Relaxed structures from a DFT study of an As dangling bond (backed by two Ga) near the interface of Al2O3 on As-terminated GaAs(001)

They can include metastable forms and reference structures, such as a clean host or a free molecule. Learned potentials proposed many of the starting structures, and made any amorphous part.

A reaction's end (Al56As56Ga48H5O79, net moment 1 μB), relaxed in r2SCAN:
244
Lattice="11.3358 0 0 0 11.3358 0 -0.0883 -0.3394 31.3893" pbc="T T T"
As 9.627 3.469 0.052
As 3.629 3.531 0.279
As 1.119 6.536 0.274
As 7.537 7.311 0.319
As 0.869 0.409 0.38
H 0.053 5.481 0.518
As 10.324 10.03 0.564
As 4.852 10.162 0.74
As 6.561 0.596 0.92
Ga 8.576 5.287 1.401
Ga 11.161 2.529 1.631
Ga 2.702 5.283 1.696
Ga 5.375 2.685 1.758
Ga 0.034 8.078 1.814
Ga 5.892 8.188 1.879
Ga 2.75 11.03 1.888
Ga 8.571 10.952 2.082
As 7.065 3.986 3.004
As 4.228 6.756 3.049
As 9.833 6.692 3.122
As 1.309 3.866 3.156
As 4.116 1.179 3.286
As 9.929 1.175 3.296
As 1.433 9.499 3.252
As 7.136 9.551 3.451
Ga 5.64 5.345 4.495
Ga 8.402 2.588 4.575
Ga 11.262 5.311 4.559
Ga 2.86 8.089 4.617
Ga -0.008 10.987 4.633
Ga 2.702 2.56 4.682
Ga 8.539 8.058 4.716
Ga 5.596 11.052 4.66
As 7.039 1.137 6.02
As 9.84 3.947 6.026
As 4.21 3.974 5.993
As 1.38 6.705 5.995
As 7.012 6.703 6.042
As 4.2 9.582 6.033
As 1.357 1.078 6.077
As 9.922 9.568 6.052
Ga 5.606 2.545 7.417
Ga 11.249 2.505 7.443
Ga 0.003 8.147 7.433
Ga 5.627 8.177 7.44
Ga 8.463 11.013 7.422
Ga 2.791 5.344 7.451
Ga 8.436 5.325 7.469
Ga 2.791 11.001 7.469
As 4.217 1.115 8.843
As 1.354 3.919 8.849
As 9.877 6.764 8.837
As 7.042 9.601 8.847
As 9.852 1.091 8.871
As 7.013 3.918 8.869
As 4.194 6.783 8.863
As 1.376 9.57 8.864
Ga 2.789 2.519 10.264
Ga 8.423 2.506 10.284
Ga 11.264 5.338 10.263
Ga 5.614 5.366 10.262
Ga 2.784 8.188 10.302
Ga 8.461 8.172 10.257
Ga 5.641 11.048 10.263
Ga 11.277 10.979 10.259
As 1.377 1.063 11.636
As 7.048 1.095 11.731
As 4.201 3.969 11.675
As 9.795 3.973 11.683
As 1.352 6.741 11.685
As 7.052 6.75 11.683
As 4.21 9.644 11.669
As 9.84 9.586 11.691
Ga 11.226 2.474 12.948
Ga 5.653 8.225 13.025
Ga 5.652 2.598 13.088
Ga 2.78 5.359 13.125
Ga 11.225 8.122 13.076
Ga 2.817 11.059 13.121
Ga 8.387 5.348 13.219
Ga 8.46 10.994 13.17
As 1.284 3.844 14.361
As 1.338 9.552 14.412
As 9.905 1.143 14.473
As 4.235 1.238 14.493
As 4.26 6.858 14.471
As 9.837 6.779 14.616
As 6.983 9.562 14.555
As 6.978 3.917 14.686
Ga 0.058 11.057 15.822
Ga 5.683 -0.162 15.903
Ga 2.701 2.595 15.905
Ga 11.153 5.1 15.851
Ga 2.797 8.257 15.863
Ga 5.419 5.35 16.028
Ga 8.491 2.439 16.065
Ga 8.436 8.234 16.074
As 1.799 6.21 16.914
As 9.596 10.105 17.142
As 3.697 10.228 17.146
As 1.798 0.633 17.35
As 10.131 3.597 17.44
As 3.528 4.488 17.403
As 7.307 0.782 17.469
As 7.047 6.666 17.513
H 3.741 1.714 17.997
H 5.373 1.676 18.022
H 1.319 6.49 18.318
O 4.539 1.965 18.508
Al 8.726 5.184 18.592
Al 10.038 9.848 19.45
Al 4.277 10.237 19.524
O 9.763 6.092 19.694
Al 6.408 7.371 19.74
O 10.905 8.328 19.942
O 5.069 8.689 20.006
O 5.397 0.179 20.186
O 8.243 4.293 20.151
O 2.241 7.459 20.23
O 8.422 10.11 20.157
O 2.588 10.302 20.173
O 2.692 1.963 20.32
Al 7.267 0.076 20.404
Al 4.477 1.803 20.396
Al 1.207 9.056 20.392
O 0.073 10.64 20.428
Al 1.479 0.559 20.473
O 5.54 3.283 20.477
O 5.15 6.234 20.472
O 8.252 1.564 20.608
O 0.243 1.941 20.644
O 0.374 4.608 20.631
Al 3.95 7.516 20.708
O 2.866 4.662 20.835
Al 1.571 5.881 20.807
O 7.766 7.717 20.805
Al 7.276 3.058 20.853
Al 9.91 4.733 20.937
Al 9.617 7.398 20.917
Al 1.541 3.24 20.969
Al 4.619 4.679 21.166
Al 9.98 1.636 21.328
Al 7.899 9.185 21.911
O 9.704 3.251 22.101
O 9.758 6.036 22.178
O 9.638 8.864 22.165
O 1.081 9.028 22.168
O 7.252 10.865 22.192
O 1.78 0.577 22.321
O 4.437 1.694 22.263
O 3.776 7.7 22.443
Al 10.955 10.097 22.411
O 10.152 0.37 22.528
O 1.341 6.347 22.522
O 7.034 2.903 22.631
O 1.494 3.422 22.91
O 4.863 4.527 22.881
Al 3.461 0.4 22.986
Al 2.087 7.894 23.029
O 4.159 10.225 22.971
O 6.693 8.473 23.18
Al 4.952 8.787 23.276
Al 5.437 2.605 23.415
Al 8.584 3.043 23.458
Al 1.381 1.775 23.596
Al 1.329 5.039 23.718
Al 7.533 0.204 23.806
Al 9.556 5.919 23.904
O 11.224 10.297 24.209
O 8.661 1.528 24.273
O 6.016 0.915 24.371
O 8.518 4.499 24.395
O 2.806 1.13 24.492
O 8.771 7.372 24.472
Al 10.073 0.382 24.557
O -0.002 1.768 24.63
Al 4.617 5.038 24.61
O 2.775 5.589 24.605
O 8.68 10.389 24.6
O 11.118 5.354 24.658
O 2.075 8.457 24.687
Al 6.748 7.64 24.839
O 4.957 3.293 24.95
O 4.938 8.214 24.948
O 6.301 5.911 25.047
Al 9.135 8.86 25.366
Al 0.798 9.491 25.419
Al 3.504 8.983 25.817
Al 7.52 4.876 25.858
Al 5.624 0.35 26.005
O 4.271 10.571 25.972
Al 2.88 0.53 26.178
O 7.581 8.493 26.281
O 10.747 8.721 26.312
Al 0.002 1.966 26.409
Al 2.746 6.013 26.393
O 1.927 10.338 26.401
O 10.324 0.494 26.52
O 4.164 5.017 26.503
Al 10.837 5.105 26.486
O 9.011 5.612 26.63
Al 4.745 3.36 26.725
O 4.476 1.497 26.849
O 1.733 1.856 26.825
O 7.007 0.048 26.933
O 10.634 3.452 26.971
O 6.57 3.809 26.969
O 1.148 5.599 26.976
O 3.181 7.665 26.979
Al 7.719 8.379 28.007
Al 11.126 8.664 28.128
Al 10.345 0.3 28.289
O 3.763 3.132 28.432
Al 8.851 5.64 28.408
O 7.431 6.714 28.507
Al 6.956 0.12 28.65
Al 1.758 2.352 28.571
O 9.415 8.583 28.636
O 11.223 1.758 28.73
Al 6.826 3.553 28.742
O 10.565 5.495 28.695
O 1.055 7.605 28.697
O 0.206 10.322 28.678
Al 4.457 1.377 28.753
Al 2.973 7.694 28.772
O 8.495 4.003 28.884
Al 1.059 5.725 28.915
O 5.155 -0.258 28.995
O 6.248 1.913 29
O 8.814 -0.002 29.124
O 2.677 0.875 29.084
Al 10.563 3.521 29.078
O 2.924 5.884 29.083
O 1.084 3.881 29.156
O 7.116 9.519 29.234
O 4.853 7.775 29.3
O 5.674 4.84 29.404
O 2.954 9.416 29.385
Al 3.915 4.474 29.637
Al 1.763 10.733 29.565
Al 4.771 9.533 29.743
Al 6.112 6.55 29.752
Al 8.806 9.713 29.97
H 6.849 0.423 30.854

A reaction's end (Al56As56Ga48H5O79, net moment 1 μB), relaxed in r2SCAN:
244
Lattice="11.3358 0 0 0 11.3358 0 -0.0883 -0.3394 31.3893" pbc="T T T"
As 9.631 3.464 0.047
As 3.644 3.533 0.269
As 1.127 6.528 0.281
As 7.54 7.295 0.329
As 0.877 0.401 0.391
H 0.058 5.471 0.503
As 10.332 10.018 0.56
As 4.857 10.147 0.739
As 6.563 0.582 0.932
Ga 8.572 5.264 1.398
Ga 11.159 2.507 1.622
Ga 2.7 5.262 1.698
Ga 5.375 2.669 1.758
Ga 0.033 8.055 1.818
Ga 5.889 8.164 1.875
Ga 2.755 11.007 1.89
Ga 8.572 10.925 2.08
As 7.068 3.957 3.006
As 4.229 6.726 3.048
As 9.832 6.663 3.121
As 1.31 3.834 3.151
As 9.93 1.149 3.291
As 4.119 1.153 3.285
As 1.434 9.471 3.251
As 7.136 9.522 3.447
Ga 5.637 5.309 4.489
Ga 8.4 2.549 4.57
Ga 11.26 5.274 4.551
Ga 2.855 8.049 4.611
Ga -0.013 10.953 4.625
Ga 2.697 2.524 4.677
Ga 8.533 8.022 4.71
Ga 5.595 11.015 4.655
As 7.043 1.09 6.016
As 4.212 3.929 5.988
As 9.842 3.901 6.018
As 1.382 6.657 5.991
As 7.011 6.661 6.035
As 4.201 9.536 6.024
As 9.92 9.527 6.045
As 1.357 1.033 6.068
Ga 5.605 2.49 7.405
Ga 11.248 2.452 7.433
Ga 2.791 5.289 7.446
Ga -0.002 8.097 7.417
Ga 5.619 8.123 7.431
Ga 8.46 10.961 7.422
Ga 8.432 5.274 7.453
Ga 2.786 10.945 7.453
As 4.216 1.051 8.823
As 1.359 3.852 8.842
As 9.876 6.706 8.817
As 1.377 9.508 8.849
As 7.033 9.541 8.841
As 9.86 1.035 8.865
As 7.016 3.86 8.852
As 4.198 6.721 8.86
Ga 11.263 5.277 10.237
Ga 8.45 8.098 10.236
Ga 11.283 10.913 10.247
Ga 2.796 2.441 10.252
Ga 8.427 2.451 10.267
Ga 5.616 5.289 10.253
Ga 2.773 8.116 10.288
Ga 5.62 10.978 10.254
As 1.401 0.976 11.633
As 7.037 1.038 11.693
As 4.202 3.887 11.666
As 9.804 3.918 11.669
As 1.349 6.658 11.67
As 7.064 6.658 11.675
As 9.838 9.505 11.656
As 4.19 9.563 11.665
Ga 11.265 2.428 12.9
Ga 11.21 8.033 13.043
Ga 5.624 8.108 12.987
Ga 5.658 2.522 13.081
Ga 2.772 5.266 13.112
Ga 8.441 10.918 13.094
Ga 8.406 5.271 13.234
Ga 2.805 10.954 13.157
As 9.899 1.079 14.358
As 1.304 3.744 14.376
As 1.281 9.423 14.428
As 4.276 1.133 14.488
As 4.253 6.739 14.454
As 6.973 9.473 14.46
As 9.857 6.718 14.645
As 6.993 3.834 14.692
Ga -0.018 11.017 15.742
Ga 2.737 2.445 15.899
Ga 11.184 5.021 15.87
Ga 2.792 8.118 15.852
Ga 5.673 10.997 15.876
Ga 8.512 2.307 15.986
Ga 5.454 5.287 16.05
Ga 8.368 8.184 16.022
As 1.877 6.02 16.973
As 3.656 10.059 17.086
As 9.41 10.173 17.122
As 1.741 0.507 17.231
As 7.509 0.49 17.39
As 3.623 4.287 17.402
As 10.088 3.53 17.45
As 6.994 6.739 17.506
H 7.829 3.873 17.756
H 3.525 1.394 18.287
H 1.416 6.291 18.391
Al 8.555 5.167 18.649
O 4.3 1.075 18.771
Al 4.341 10.575 19.42
Al 10.032 9.958 19.46
O 9.707 6.12 19.639
Al 6.38 7.539 19.714
O 10.901 8.426 19.877
O 5.074 8.868 19.936
O 2.231 7.591 20.19
O 8.466 10.203 20.221
O 2.623 10.466 20.16
O 8.201 4.379 20.279
O 5.582 0.217 20.433
Al 4.474 1.803 20.439
O 2.676 2.106 20.394
O 5.492 3.324 20.431
O 5.122 6.371 20.421
Al 1.234 9.195 20.352
O 0.088 10.743 20.384
Al 1.499 0.674 20.516
Al 7.332 0.126 20.623
O 8.27 1.642 20.64
O 0.366 4.724 20.64
Al 3.949 7.704 20.636
O 0.241 2.041 20.653
O 2.856 4.787 20.815
Al 1.574 6.006 20.787
Al 9.617 7.461 20.847
O 7.769 7.812 20.777
Al 7.224 3.098 20.866
Al 9.897 4.805 20.947
Al 1.535 3.363 20.991
Al 4.611 4.788 21.129
Al 9.998 1.721 21.359
Al 7.938 9.198 21.977
O 9.732 3.327 22.14
O 1.103 9.14 22.131
O 9.759 6.129 22.152
O 9.682 8.897 22.166
O 4.419 1.739 22.308
O 7.369 10.879 22.343
O 1.769 0.652 22.355
O 3.783 7.815 22.388
Al 10.966 10.16 22.426
O 10.178 0.437 22.542
O 1.351 6.46 22.51
O 7.024 2.932 22.647
O 4.873 4.629 22.849
O 1.499 3.519 22.919
Al 3.442 0.449 23.021
Al 2.105 8.007 22.998
O 4.144 10.283 23.111
O 6.7 8.491 23.189
Al 4.963 8.837 23.278
Al 5.445 2.615 23.443
Al 8.585 3.099 23.466
Al 1.402 1.873 23.616
Al 1.338 5.143 23.699
Al 7.573 0.255 23.933
Al 9.559 5.988 23.877
O 11.251 10.357 24.216
O 8.694 1.597 24.312
O 6.037 0.976 24.42
O 8.524 4.567 24.39
O 2.809 1.203 24.522
O 8.779 7.429 24.481
Al 10.116 0.446 24.58
O 0.021 1.843 24.65
Al 4.622 5.101 24.583
O 11.122 5.432 24.639
O 2.783 5.661 24.598
O 2.086 8.519 24.674
O 8.734 10.447 24.687
O 4.945 3.359 24.937
Al 6.75 7.682 24.853
O 4.945 8.251 24.95
O 6.309 5.958 25.058
Al 9.151 8.895 25.405
Al 0.812 9.54 25.425
Al 3.516 9.032 25.808
Al 7.534 4.93 25.861
Al 5.62 0.396 26.041
O 4.274 10.615 26.026
Al 2.88 0.58 26.199
O 7.583 8.53 26.298
O 10.769 8.758 26.323
Al 0.024 2.03 26.429
Al 2.746 6.067 26.384
O 1.925 10.394 26.413
O 10.355 0.555 26.535
O 4.16 5.07 26.502
Al 10.846 5.157 26.456
O 9.03 5.662 26.641
Al 4.745 3.419 26.717
O 1.75 1.914 26.845
O 7.019 0.09 26.945
O 4.487 1.557 26.863
O 10.65 3.516 26.982
O 6.576 3.855 26.963
O 1.144 5.658 26.977
O 3.177 7.717 26.974
Al 7.723 8.417 28.022
Al 11.141 8.709 28.135
Al 10.366 0.354 28.298
O 3.761 3.179 28.441
Al 8.869 5.681 28.421
O 7.446 6.752 28.518
Al 1.782 2.405 28.587
O 9.425 8.629 28.633
Al 6.971 0.172 28.662
O 11.24 1.812 28.743
Al 6.835 3.597 28.736
O 10.571 5.54 28.749
O 1.066 7.651 28.714
O 0.216 10.368 28.688
Al 4.469 1.427 28.766
Al 2.985 7.738 28.767
O 8.503 4.043 28.887
Al 1.066 5.772 28.923
O 5.171 -0.209 29.009
O 6.261 1.959 29.009
O 8.831 0.048 29.128
O 2.69 0.915 29.093
Al 10.581 3.574 29.087
O 2.933 5.932 29.093
O 1.101 3.932 29.167
O 7.131 9.563 29.25
O 4.873 7.816 29.287
O 5.676 4.877 29.399
O 2.972 9.457 29.381
Al 3.919 4.517 29.642
Al 1.779 10.771 29.563
Al 4.788 9.571 29.737
Al 6.12 6.583 29.75
Al 8.827 9.765 29.963
H 6.856 0.419 30.867

A reaction's end (Al56As56Ga48H3O78, net moment 1 μB), relaxed in r2SCAN:
241
Lattice="11.3358 0 0 0 11.3358 0 -0.0883 -0.3394 31.3893" pbc="T T T"
As 9.625 3.472 0.052
As 3.635 3.534 0.271
As 1.123 6.538 0.272
As 7.538 7.311 0.314
As 0.871 0.405 0.381
H 0.056 5.482 0.508
As 10.323 10.026 0.557
As 4.853 10.157 0.739
As 6.562 0.592 0.923
Ga 8.576 5.285 1.405
Ga 11.16 2.525 1.631
Ga 2.702 5.278 1.698
Ga 5.377 2.683 1.761
Ga 0.036 8.072 1.819
Ga 5.894 8.182 1.881
Ga 2.753 11.024 1.892
Ga 8.574 10.945 2.084
As 7.071 3.977 3.013
As 4.234 6.745 3.057
As 9.838 6.684 3.13
As 1.315 3.857 3.161
As 4.121 1.171 3.291
As 9.935 1.167 3.301
As 1.437 9.491 3.259
As 7.14 9.542 3.456
Ga 5.646 5.334 4.507
Ga 8.409 2.577 4.587
Ga 11.269 5.3 4.57
Ga 2.865 8.077 4.627
Ga -0.001 10.978 4.644
Ga 2.708 2.55 4.692
Ga 8.544 8.049 4.726
Ga 5.603 11.042 4.672
As 7.049 1.122 6.037
As 9.851 3.931 6.041
As 4.222 3.957 6.008
As 1.391 6.689 6.012
As 4.211 9.566 6.047
As 1.369 1.063 6.09
As 7.023 6.688 6.056
As 9.932 9.553 6.066
Ga 5.618 2.528 7.441
Ga 8.475 10.995 7.443
Ga 11.262 2.486 7.462
Ga 2.805 5.324 7.47
Ga 8.448 5.31 7.488
Ga 0.012 8.131 7.452
Ga 5.638 8.159 7.458
Ga 2.801 10.981 7.488
As 4.231 1.091 8.866
As 9.87 1.068 8.893
As 1.372 3.893 8.871
As 7.032 3.899 8.895
As 9.891 6.744 8.86
As 4.213 6.758 8.885
As 1.39 9.546 8.888
As 7.058 9.577 8.869
Ga 2.802 2.487 10.296
Ga 8.447 2.485 10.311
Ga 5.635 5.345 10.295
Ga 11.283 5.315 10.284
Ga 8.476 8.149 10.288
Ga 2.799 8.156 10.325
Ga 5.655 11.021 10.289
Ga 11.292 10.953 10.29
As 1.392 1.029 11.677
As 4.219 3.94 11.702
As 9.83 3.945 11.712
As 1.371 6.707 11.715
As 7.076 6.726 11.727
As 4.226 9.609 11.693
As 9.857 9.559 11.727
As 7.071 1.068 11.751
Ga 11.254 2.452 12.999
Ga 5.674 2.565 13.11
Ga 11.247 8.088 13.109
Ga 5.666 8.202 13.066
Ga 2.789 5.311 13.162
Ga 2.831 11.007 13.158
Ga 8.477 10.974 13.205
Ga 8.432 5.318 13.253
As 1.345 3.772 14.433
As 9.93 1.111 14.518
As 4.263 1.19 14.506
As 4.272 6.812 14.502
As 1.353 9.498 14.469
As 6.995 9.549 14.593
As 7.02 3.874 14.703
As 9.89 6.736 14.668
Ga 11.215 5.039 15.907
Ga 2.813 8.183 15.925
Ga 0.088 11.025 15.881
Ga 2.788 2.501 15.991
Ga 5.467 5.303 16.027
Ga 5.679 11.158 15.956
Ga 8.515 2.409 16.113
Ga 8.469 8.221 16.086
As 1.906 6.066 17.014
As 9.557 10.136 17.143
As 3.69 10.205 17.151
As 1.833 0.617 17.396
As 3.687 4.339 17.447
As 7.231 0.822 17.546
As 10.125 3.584 17.501
As 7.04 6.679 17.503
H 1.408 6.292 18.428
Al 8.701 5.206 18.586
Al 10.041 9.852 19.428
Al 4.244 10.262 19.496
O 9.742 6.114 19.683
Al 6.399 7.395 19.722
O 10.904 8.336 19.941
O 5.071 8.732 20.013
O 5.31 0.286 20.084
O 8.424 10.127 20.134
O 8.19 4.34 20.151
O 2.241 7.496 20.229
O 2.578 10.313 20.176
Al 7.278 0.128 20.252
O 2.73 1.988 20.259
Al 1.483 0.573 20.408
O 5.478 3.248 20.41
O 5.133 6.257 20.449
Al 1.198 9.076 20.389
O 0.066 10.658 20.407
O 8.269 1.6 20.559
Al 4.448 1.792 20.562
O 0.263 1.964 20.605
O 0.36 4.631 20.616
Al 3.947 7.552 20.703
Al 7.246 3.061 20.793
O 2.847 4.685 20.803
Al 1.552 5.912 20.774
O 7.751 7.746 20.788
Al 1.539 3.268 20.934
Al 9.892 4.758 20.918
Al 9.598 7.422 20.91
Al 4.598 4.696 21.127
Al 9.99 1.663 21.285
Al 7.88 9.243 21.856
O 9.704 3.272 22.067
O 9.617 8.9 22.147
O 7.206 10.923 22.106
O 9.745 6.058 22.165
O 1.069 9.054 22.165
O 1.777 0.617 22.281
O 4.403 1.7 22.337
O 3.772 7.716 22.438
Al 10.941 10.123 22.39
O 10.152 0.404 22.497
O 1.331 6.369 22.498
O 7.012 2.908 22.578
O 4.853 4.531 22.846
O 1.487 3.443 22.881
Al 3.411 0.391 23.016
Al 2.078 7.911 23.015
O 4.147 10.241 22.952
O 6.69 8.524 23.163
Al 4.948 8.808 23.263
Al 5.452 2.61 23.435
Al 8.569 3.065 23.408
Al 1.35 1.798 23.566
Al 7.515 0.227 23.736
Al 1.316 5.059 23.691
Al 9.541 5.937 23.89
O 8.639 1.551 24.224
O 11.211 10.332 24.192
O 6.016 0.939 24.359
O 8.496 4.513 24.362
Al 10.049 0.412 24.53
O 2.749 1.133 24.494
O 8.757 7.393 24.455
O -0.029 1.802 24.606
Al 4.608 5.059 24.581
O 11.106 5.37 24.639
O 2.764 5.607 24.58
O 8.659 10.416 24.553
O 2.065 8.481 24.672
Al 6.747 7.665 24.815
O 4.959 3.322 24.942
O 4.933 8.236 24.934
O 6.292 5.933 25.018
Al 9.121 8.891 25.336
Al 0.786 9.518 25.401
Al 7.507 4.892 25.834
Al 3.495 9.001 25.804
O 4.258 10.594 25.949
Al 5.62 0.366 25.994
Al 2.863 0.547 26.183
O 7.576 8.521 26.262
O 10.732 8.748 26.29
Al -0.013 1.988 26.386
Al 2.736 6.033 26.371
O 1.918 10.349 26.397
O 10.307 0.518 26.501
O 4.154 5.04 26.48
Al 10.829 5.12 26.47
O 9 5.623 26.606
Al 4.736 3.387 26.72
O 4.466 1.517 26.834
O 1.712 1.872 26.818
O 6.996 0.059 26.929
O 10.622 3.47 26.957
O 6.563 3.833 26.957
O 1.14 5.615 26.958
O 3.174 7.681 26.964
Al 7.714 8.401 27.989
Al 11.12 8.684 28.108
Al 10.333 0.318 28.273
O 3.765 3.154 28.42
Al 8.842 5.658 28.386
O 7.426 6.735 28.49
Al 6.947 0.136 28.646
Al 1.728 2.362 28.565
O 9.409 8.601 28.618
Al 4.449 1.398 28.744
O 11.205 1.775 28.727
Al 6.822 3.57 28.732
O 10.555 5.515 28.675
O 1.047 7.621 28.679
O 0.198 10.342 28.662
Al 2.968 7.708 28.759
O 8.493 4.02 28.872
Al 1.051 5.74 28.898
O 5.145 -0.239 28.993
O 6.243 1.93 28.989
O 8.807 0.013 29.114
O 2.665 0.891 29.066
Al 10.546 3.54 29.074
O 1.07 3.898 29.144
O 2.916 5.898 29.072
O 7.11 9.534 29.224
O 4.848 7.79 29.29
O 5.67 4.858 29.392
O 2.948 9.43 29.373
Al 3.911 4.49 29.631
Al 1.754 10.745 29.556
Al 6.111 6.568 29.741
Al 4.763 9.547 29.738
Al 8.803 9.727 29.959
H 6.851 0.418 30.855

A reaction's end (Al56As56Ga48H5O79, net moment 1 μB), relaxed in HSE06:
244
Lattice="11.3358 0 0 0 11.3358 0 -0.0883 -0.3394 31.3893" pbc="T T T"
As 9.624 3.471 0.027
As 3.619 3.523 0.267
As 1.102 6.513 0.256
As 7.552 7.339 0.304
As 0.862 0.408 0.376
H 0.039 5.46 0.524
As 10.334 10.043 0.556
As 4.857 10.169 0.741
As 6.557 0.592 0.914
Ga 8.584 5.299 1.375
Ga 11.166 2.545 1.612
Ga 5.38 2.693 1.743
Ga 2.707 5.287 1.681
Ga 0.037 8.078 1.79
Ga 5.898 8.19 1.87
Ga 2.752 11.034 1.879
Ga 8.574 10.956 2.072
As 7.074 3.994 2.982
As 4.232 6.759 3.034
As 1.316 3.871 3.143
As 9.836 6.697 3.104
As 1.434 9.498 3.235
As 4.122 1.183 3.27
As 9.937 1.184 3.279
As 7.139 9.557 3.441
Ga 5.647 5.347 4.479
Ga 11.266 5.316 4.546
Ga 8.407 2.595 4.559
Ga 2.866 8.093 4.605
Ga -0.003 10.992 4.616
Ga 5.6 11.059 4.647
Ga 2.707 2.563 4.671
Ga 8.545 8.062 4.704
As 7.046 1.143 6.008
As 4.218 3.978 5.979
As 9.846 3.951 6.015
As 1.387 6.708 5.984
As 7.018 6.706 6.03
As 4.206 9.587 6.023
As 9.928 9.573 6.04
As 1.363 1.079 6.065
Ga 11.256 2.508 7.434
Ga 5.613 2.55 7.407
Ga 2.801 5.347 7.441
Ga 0.011 8.153 7.423
Ga 5.635 8.181 7.431
Ga 8.471 11.019 7.412
Ga 8.444 5.33 7.462
Ga 2.798 11.004 7.462
As 4.225 1.121 8.835
As 1.364 3.92 8.84
As 9.887 6.769 8.829
As 7.051 9.606 8.839
As 9.861 1.094 8.865
As 7.021 3.922 8.863
As 4.203 6.786 8.855
As 1.383 9.573 8.859
Ga 2.797 2.52 10.262
Ga 8.432 2.509 10.28
Ga 11.277 5.342 10.255
Ga 5.625 5.371 10.259
Ga 2.793 8.188 10.296
Ga 8.473 8.179 10.251
Ga 11.285 10.982 10.258
Ga 5.649 11.054 10.256
As 1.387 1.064 11.639
As 7.06 1.095 11.728
As 4.209 3.974 11.673
As 9.809 3.978 11.675
As 1.362 6.742 11.684
As 7.067 6.756 11.681
As 9.848 9.59 11.694
As 4.216 9.65 11.66
Ga 11.233 2.477 12.949
Ga 5.669 8.243 13.013
Ga 5.661 2.598 13.08
Ga 2.79 5.361 13.129
Ga 11.238 8.125 13.077
Ga 2.821 11.051 13.127
Ga 8.412 5.355 13.213
Ga 8.47 10.999 13.179
As 1.299 3.838 14.368
As 1.338 9.548 14.428
As 9.922 1.14 14.483
As 4.25 1.229 14.485
As 4.272 6.879 14.456
As 9.854 6.785 14.629
As 6.991 9.568 14.565
As 7.009 3.914 14.67
Ga 5.691 -0.152 15.915
Ga 2.705 2.548 15.9
Ga 11.159 5.085 15.854
Ga 2.827 8.273 15.873
Ga 0.075 11.064 15.857
Ga 5.484 5.388 15.973
Ga 8.511 2.441 16.068
Ga 8.449 8.246 16.086
As 1.831 6.19 16.912
As 3.682 10.265 17.143
As 9.563 10.147 17.152
As 3.589 4.514 17.288
As 1.81 0.653 17.357
As 7.32 0.795 17.48
As 10.143 3.597 17.458
As 7.062 6.671 17.52
H 5.388 1.726 18.111
H 4.051 2.631 18.188
H 1.418 6.448 18.339
O 4.498 1.832 18.547
Al 8.728 5.181 18.601
Al 10.02 9.854 19.459
Al 4.258 10.244 19.513
O 9.752 6.093 19.711
Al 6.388 7.373 19.745
O 10.886 8.337 19.946
O 5.042 8.684 19.989
O 5.391 0.167 20.199
O 8.234 4.291 20.156
O 2.218 7.46 20.247
O 8.407 10.112 20.169
O 2.571 10.306 20.175
Al 7.257 0.078 20.419
Al 4.465 1.782 20.434
O 2.682 1.977 20.356
Al 1.187 9.065 20.402
O 0.06 10.645 20.438
Al 1.47 0.568 20.484
O 5.52 3.28 20.491
O 5.13 6.236 20.479
O 8.24 1.565 20.621
O 0.232 1.945 20.66
O 0.363 4.614 20.656
Al 3.931 7.52 20.71
O 2.853 4.668 20.841
Al 1.559 5.883 20.835
O 7.746 7.723 20.809
Al 7.264 3.06 20.858
Al 9.598 7.404 20.926
Al 1.525 3.244 20.996
Al 9.895 4.739 20.952
Al 4.603 4.681 21.18
Al 9.968 1.64 21.341
Al 7.886 9.188 21.915
O 9.687 3.254 22.107
O 9.741 6.041 22.191
O 9.623 8.866 22.168
O 1.063 9.031 22.175
O 7.245 10.865 22.203
O 1.771 0.581 22.333
O 4.434 1.68 22.284
O 3.767 7.709 22.443
Al 10.939 10.099 22.414
O 10.143 0.373 22.537
O 1.335 6.353 22.544
O 7.022 2.905 22.634
O 1.479 3.427 22.929
O 4.848 4.52 22.891
Al 3.445 0.397 23.002
Al 2.08 7.904 23.03
O 4.135 10.221 22.994
O 6.68 8.478 23.187
Al 4.941 8.79 23.286
Al 5.432 2.604 23.424
Al 8.57 3.046 23.461
Al 1.371 1.776 23.606
Al 1.317 5.044 23.736
Al 7.531 0.208 23.813
Al 9.543 5.918 23.918
O 11.21 10.296 24.211
O 8.657 1.532 24.273
O 6.017 0.916 24.378
O 8.501 4.5 24.397
O 2.794 1.136 24.499
O 8.763 7.375 24.479
Al 10.066 0.385 24.562
O -0.008 1.765 24.642
Al 4.608 5.033 24.618
O 2.768 5.584 24.614
O 8.676 10.396 24.608
O 11.104 5.353 24.672
O 2.066 8.461 24.687
Al 6.741 7.646 24.843
O 4.962 3.295 24.957
O 6.29 5.918 25.049
O 4.933 8.223 24.955
Al 9.13 8.865 25.366
Al 0.79 9.494 25.417
Al 3.492 8.992 25.815
Al 7.505 4.881 25.858
Al 5.615 0.354 26.009
O 4.261 10.579 25.977
Al 2.875 0.53 26.182
O 7.581 8.497 26.282
O 10.742 8.726 26.312
Al -0.001 1.96 26.422
Al 2.743 6.015 26.398
O 1.926 10.334 26.393
O 10.319 0.495 26.527
O 4.157 5.015 26.5
Al 10.829 5.104 26.505
O 8.999 5.602 26.626
Al 4.743 3.362 26.729
O 4.469 1.501 26.85
O 1.729 1.85 26.829
O 6.994 0.051 26.935
O 10.634 3.448 26.985
O 6.559 3.818 26.973
O 1.145 5.6 26.975
O 3.175 7.669 26.976
Al 7.723 8.383 28.006
Al 11.124 8.669 28.125
Al 10.342 0.298 28.293
O 3.769 3.136 28.428
Al 8.84 5.635 28.401
O 7.431 6.72 28.503
Al 6.951 0.12 28.647
Al 1.756 2.349 28.57
O 9.415 8.587 28.634
Al 4.458 1.381 28.75
O 11.228 1.753 28.727
Al 6.812 3.561 28.744
O 10.56 5.492 28.667
O 1.05 7.607 28.694
O 0.205 10.323 28.677
Al 2.967 7.699 28.766
O 8.475 4.012 28.891
Al 1.058 5.727 28.907
O 5.153 -0.254 29
O 6.242 1.917 28.998
O 8.811 0 29.122
O 2.679 0.878 29.084
Al 10.574 3.521 29.063
O 1.087 3.881 29.146
O 2.92 5.89 29.077
O 7.119 9.524 29.226
O 4.845 7.783 29.301
O 5.666 4.852 29.411
O 2.947 9.418 29.386
Al 3.909 4.479 29.631
Al 1.76 10.738 29.562
Al 6.111 6.563 29.747
Al 4.76 9.538 29.744
Al 8.803 9.716 29.966
H 6.842 0.425 30.848
